Relaxed structures: R-3c Al2O3(01-12) on Fm-3m Na2Te(110)

3 cells of Al2O3(01-12) on 2 of Na2Te(110), with [01-1-1] along [1-10]; the film is strained by +1.4% and −0.1% in the plane and −0.3% along its normal. The learned potential PET-MAD placed the film on the substrate, for up to three pairs of terminations. DFT then relaxed up to 6 Å on each side of the interface, with the rest of the substrate held and the rest of the film rigid, and the same atoms of each slab alone.

The interface (60 Al, 32 Na, 90 O and 16 Te atoms), relaxed in r2SCAN+rVV10:
198
Lattice="5.1078 0 0 0 14.4469 0 0 0 50.4" pbc="T T F"
Te 2.564 3.611 7.234
Te 2.564 10.834 7.234
Na 0.009 1.986 7.296
Na 0.009 5.235 7.301
Na 0.009 9.209 7.296
Na 0.009 12.459 7.301
Te 5.107 0.002 9.674
Na 2.555 1.823 9.742
Na 2.553 5.401 9.738
Te 5.107 7.226 9.674
Na 2.555 9.046 9.742
Na 2.553 12.624 9.738
Na 0 1.806 12.282
Te 2.554 3.612 12.282
Na 0 5.418 12.282
Na 0 9.029 12.282
Te 2.554 10.835 12.282
Na 0 12.641 12.282
Te 0 0 14.836
Na 2.554 1.806 14.836
Na 2.554 5.418 14.836
Te 0 7.223 14.836
Na 2.554 9.029 14.836
Na 2.554 12.641 14.836
Na 0 1.806 17.39
Te 2.554 3.612 17.39
Na 0 5.418 17.39
Na 0 9.029 17.39
Te 2.554 10.835 17.39
Na 0 12.641 17.39
Te 0 0 19.944
Na 2.554 1.806 19.944
Na 2.554 5.418 19.944
Te 0 7.223 19.944
Na 2.554 9.029 19.944
Na 2.554 12.641 19.944
Na 0.025 1.978 22.19
Na 0.038 5.337 22.29
Te 2.58 3.641 22.446
Na 0.024 8.944 22.581
Na 5.047 12.715 22.639
Te 2.534 10.855 22.729
Te 4.862 0.609 24.74
Te 0.279 6.638 24.958
Na 2.336 13.705 25.007
Na 0.451 3.361 25.207
Na 2.849 5.111 25.215
Na 2.712 8.953 25.157
O 4.337 3.58 27.196
O 1.798 4.348 27.187
O 4.265 8.406 27.348
O 1.752 9.188 27.29
O 4.33 13.063 27.332
O 1.816 13.919 27.27
Al 0.081 0.203 27.393
Al 0.108 5.142 27.546
Al 2.697 2.85 27.68
Al 2.618 7.673 27.76
Al 0.086 9.862 27.766
Al 2.68 12.457 27.799
O 1.218 1.81 28.125
O 3.749 1.305 28.169
O 3.707 6.122 28.211
O 1.189 11.409 28.248
O 1.18 6.619 28.262
O 3.724 10.893 28.256
Al 2.281 0.359 28.927
Al 4.91 2.732 28.914
Al 2.294 5.151 28.97
Al 4.846 7.553 28.995
Al 2.313 9.971 29.012
Al 4.905 12.437 28.995
O 0.512 4.425 29.346
O 3.066 3.503 29.376
O 0.496 9.218 29.445
O 0.512 14.088 29.374
O 3.023 8.303 29.455
O 3.05 13.139 29.451
O 2.235 1.098 30.666
O 4.796 2.026 30.66
O 2.23 5.893 30.689
O 4.779 6.819 30.691
O 2.235 10.718 30.704
O 4.797 11.65 30.691
Al 0.441 0.358 31.048
Al 3.004 2.747 31.052
Al 0.44 5.149 31.052
Al 2.98 7.554 31.103
Al 0.433 9.985 31.099
Al 2.994 12.392 31.094
O 1.562 3.689 31.763
O 4.116 4.224 31.768
O 1.558 8.505 31.795
O 4.113 9.038 31.789
O 1.561 13.326 31.784
O 4.121 13.862 31.783
Al 2.683 0.348 32.468
Al 0.129 2.752 32.467
Al 2.683 5.164 32.468
Al 0.129 7.567 32.467
Al 2.683 9.98 32.468
Al 0.129 12.383 32.467
O 0.884 1.081 32.824
O 3.439 2.019 32.823
O 0.884 5.896 32.824
O 3.439 6.834 32.823
O 0.884 10.712 32.824
O 3.439 11.65 32.823
O 0.038 3.49 34.167
O 2.595 4.427 34.167
O 0.038 8.305 34.167
O 2.595 9.242 34.167
O 0.038 13.121 34.167
O 2.595 14.058 34.167
Al 0.796 0.344 34.523
Al 3.352 2.756 34.523
Al 0.796 5.16 34.523
Al 3.352 7.571 34.523
Al 0.796 9.975 34.523
Al 3.352 12.387 34.523
O 4.47 1.281 35.226
O 1.914 1.819 35.225
O 4.47 6.097 35.226
O 1.914 6.634 35.225
O 4.47 10.912 35.226
O 1.914 11.45 35.225
Al 3.035 0.344 35.929
Al 0.481 2.756 35.93
Al 3.035 5.16 35.929
Al 0.481 7.572 35.93
Al 3.035 9.975 35.929
Al 0.481 12.387 35.93
O 3.79 3.488 36.286
O 1.237 4.426 36.285
O 3.79 8.304 36.286
O 1.237 9.242 36.285
O 3.79 13.12 36.286
O 1.237 14.058 36.285
O 2.944 1.082 37.629
O 0.393 2.019 37.629
O 2.944 5.897 37.629
O 0.393 6.834 37.629
O 2.944 10.713 37.629
O 0.393 11.65 37.629
Al 1.15 0.348 37.985
Al 3.702 2.752 37.986
Al 1.15 5.163 37.985
Al 3.702 7.567 37.986
Al 1.15 9.979 37.985
Al 3.702 12.383 37.986
O 2.268 3.689 38.688
O 4.82 4.227 38.688
O 2.268 8.505 38.688
O 4.82 9.042 38.688
O 2.268 13.32 38.688
O 4.82 13.858 38.688
Al 3.387 0.348 39.388
Al 0.833 2.752 39.388
Al 3.387 5.163 39.388
Al 0.833 7.568 39.388
Al 3.387 9.979 39.388
Al 0.833 12.384 39.388
O 1.591 1.089 39.776
O 4.144 2.011 39.776
O 1.591 5.905 39.776
O 4.144 6.827 39.776
O 1.591 10.72 39.776
O 4.144 11.642 39.776
O 0.778 3.497 41.045
O 3.333 4.42 41.045
O 0.778 8.313 41.045
O 3.333 9.235 41.045
O 0.778 13.128 41.045
O 3.333 14.051 41.045
Al 1.504 0.363 41.501
Al 4.058 2.738 41.501
Al 1.504 5.179 41.501
Al 4.058 7.554 41.501
Al 1.504 9.995 41.501
Al 4.058 12.369 41.501
O 0.075 1.292 42.274
O 2.629 1.808 42.274
O 0.075 6.108 42.274
O 2.629 6.624 42.274
O 0.075 10.924 42.274
O 2.629 11.44 42.274
Al 3.723 0.205 42.766
Al 1.169 2.896 42.767
Al 3.723 5.021 42.766
Al 1.169 7.712 42.767
Al 3.723 9.836 42.766
Al 1.169 12.527 42.767
O 4.611 3.533 43.173
O 2.057 4.383 43.172
O 4.611 8.348 43.173
O 2.057 9.199 43.172
O 4.611 13.164 43.173
O 2.057 14.014 43.172

The strained slab of R-3c Al2O3(01-12) alone (60 Al and 90 O atoms), relaxed in r2SCAN+rVV10:
150
Lattice="5.1078 0 0 0 14.4469 0 0 0 30.24" pbc="T T F"
O 4.332 3.537 7.18
O 1.778 4.388 7.18
O 4.332 8.352 7.18
O 1.778 9.203 7.179
O 4.332 13.168 7.18
O 1.778 14.019 7.18
Al 0.11 0.21 7.583
Al 2.664 2.899 7.582
Al 0.11 5.026 7.583
Al 2.664 7.715 7.582
Al 0.11 9.841 7.582
Al 2.664 12.53 7.583
O 3.757 1.296 8.082
O 1.204 1.813 8.081
O 3.758 6.112 8.081
O 1.204 6.628 8.081
O 3.758 10.927 8.081
O 1.204 11.444 8.081
Al 2.325 0.366 8.848
Al 4.879 2.744 8.848
Al 2.325 5.181 8.848
Al 4.879 7.559 8.848
Al 2.325 9.997 8.848
Al 4.879 12.375 8.848
O 3.049 3.499 9.305
O 0.496 4.425 9.305
O 3.05 8.315 9.305
O 0.496 9.241 9.305
O 3.05 13.131 9.305
O 0.495 14.057 9.305
O 2.24 1.093 10.569
O 4.795 2.017 10.568
O 2.241 5.908 10.569
O 4.795 6.833 10.568
O 2.241 10.724 10.569
O 4.795 11.648 10.569
Al 0.443 0.353 10.965
Al 2.997 2.757 10.965
Al 0.443 5.168 10.965
Al 2.997 7.573 10.965
Al 0.443 9.984 10.965
Al 2.997 12.388 10.965
O 1.565 3.696 11.671
O 4.119 4.229 11.671
O 1.565 8.512 11.671
O 4.119 9.045 11.671
O 1.565 13.327 11.671
O 4.119 13.86 11.671
Al 2.687 0.353 12.356
Al 0.133 2.757 12.355
Al 2.687 5.169 12.356
Al 0.133 7.572 12.355
Al 2.687 9.985 12.356
Al 0.133 12.388 12.355
O 0.888 1.085 12.712
O 3.443 2.024 12.71
O 0.888 5.901 12.712
O 3.443 6.839 12.71
O 0.888 10.717 12.712
O 3.443 11.655 12.71
O 0.042 3.495 14.055
O 2.599 4.431 14.054
O 0.042 8.31 14.055
O 2.599 9.247 14.054
O 0.042 13.126 14.055
O 2.599 14.063 14.054
Al 0.8 0.349 14.411
Al 3.356 2.76 14.41
Al 0.8 5.165 14.411
Al 3.356 7.576 14.41
Al 0.8 9.98 14.411
Al 3.356 12.392 14.41
O 4.474 1.286 15.114
O 1.919 1.824 15.113
O 4.474 6.102 15.114
O 1.919 6.639 15.113
O 4.474 10.917 15.114
O 1.919 11.455 15.113
Al 3.039 0.349 15.817
Al 0.485 2.761 15.818
Al 3.039 5.165 15.817
Al 0.485 7.577 15.818
Al 3.039 9.98 15.817
Al 0.485 12.392 15.818
O 3.794 3.493 16.174
O 1.241 4.431 16.172
O 3.794 8.309 16.174
O 1.241 9.247 16.172
O 3.794 13.124 16.174
O 1.241 14.063 16.172
O 2.948 1.087 17.517
O 0.397 2.024 17.517
O 2.948 5.902 17.517
O 0.397 6.839 17.517
O 2.948 10.718 17.517
O 0.397 11.655 17.517
Al 1.154 0.353 17.872
Al 3.706 2.757 17.873
Al 1.154 5.168 17.872
Al 3.706 7.572 17.873
Al 1.154 9.984 17.872
Al 3.706 12.388 17.873
O 2.272 3.694 18.576
O 4.824 4.231 18.575
O 2.272 8.509 18.576
O 4.824 9.047 18.575
O 2.272 13.325 18.576
O 4.824 13.863 18.575
Al 3.391 0.353 19.276
Al 0.838 2.757 19.275
Al 3.391 5.168 19.276
Al 0.838 7.573 19.275
Al 3.391 9.984 19.276
Al 0.838 12.389 19.275
O 1.595 1.094 19.664
O 4.149 2.016 19.664
O 1.595 5.91 19.664
O 4.149 6.831 19.664
O 1.595 10.725 19.664
O 4.149 11.647 19.664
O 0.783 3.502 20.932
O 3.338 4.425 20.933
O 0.783 8.318 20.932
O 3.338 9.24 20.933
O 0.783 13.133 20.932
O 3.338 14.056 20.933
Al 1.509 0.368 21.388
Al 4.062 2.743 21.388
Al 1.509 5.184 21.388
Al 4.062 7.559 21.388
Al 1.509 10 21.388
Al 4.062 12.374 21.388
O 0.08 1.297 22.162
O 2.633 1.813 22.161
O 0.08 6.113 22.162
O 2.633 6.629 22.161
O 0.08 10.928 22.162
O 2.633 11.445 22.161
Al 3.728 0.21 22.654
Al 1.173 2.901 22.654
Al 3.728 5.026 22.654
Al 1.173 7.717 22.654
Al 3.728 9.841 22.654
Al 1.173 12.532 22.654
O 4.615 3.538 23.061
O 2.061 4.388 23.06
O 4.615 8.353 23.061
O 2.061 9.204 23.06
O 4.615 13.169 23.061
O 2.061 14.019 23.06
